Relaxed point defects in Sc3Se2S (Immm)

Each is one defect in a periodic cell, named by the atoms that it adds and removes. Nearby atoms may have rearranged, and its site needn't be the most stable one. Unless it was free, the lattice is the bulk crystal's, which may come from another functional.

One S vacancy (S7Sc24Se16), relaxed in r2SCAN:
47
Lattice="-7.6124 5.3423 0 15.2249 0 0 0 0 -11.5211" pbc="T T T"
Sc -1.903 2.671 -9.798
Sc 1.903 2.66 -9.843
Sc 5.709 2.671 -9.798
Sc 9.516 2.682 -9.843
Se 5.696 0 -9.55
Se 13.335 0 -9.55
Se 1.903 0 -9.484
Se 9.516 0 -9.549
Se 0.015 2.67 -7.732
Se 3.791 2.67 -7.732
Se 7.627 2.672 -7.732
Se 11.404 2.672 -7.732
Sc 3.86 0 -7.494
Sc 15.171 0 -7.494
Sc 7.57 0 -7.442
Sc 11.461 0 -7.442
S 5.689 0 -5.761
S 9.516 0 -5.761
S 13.342 0 -5.761
Sc 9.516 2.527 -5.761
Sc -1.903 2.671 -5.761
Sc 5.709 2.671 -5.761
Sc 1.903 2.815 -5.761
Sc 7.57 0 -4.079
Sc 11.461 0 -4.079
Sc 3.86 0 -4.027
Sc 15.171 0 -4.027
Se 0.015 2.67 -3.789
Se 3.791 2.67 -3.789
Se 7.627 2.672 -3.789
Se 11.404 2.672 -3.789
Se 1.903 0 -2.037
Se 5.696 0 -1.971
Se 9.516 0 -1.972
Se 13.335 0 -1.971
Sc -1.903 2.671 -1.723
Sc 1.903 2.66 -1.678
Sc 5.709 2.671 -1.723
Sc 9.516 2.682 -1.678
Sc 0.068 0 0
Sc 3.738 0 0
Sc 7.594 0 0
Sc 11.437 0 0
S -3.793 2.673 0
S -0.013 2.669 0
S 3.819 2.669 0
S 7.599 2.673 0
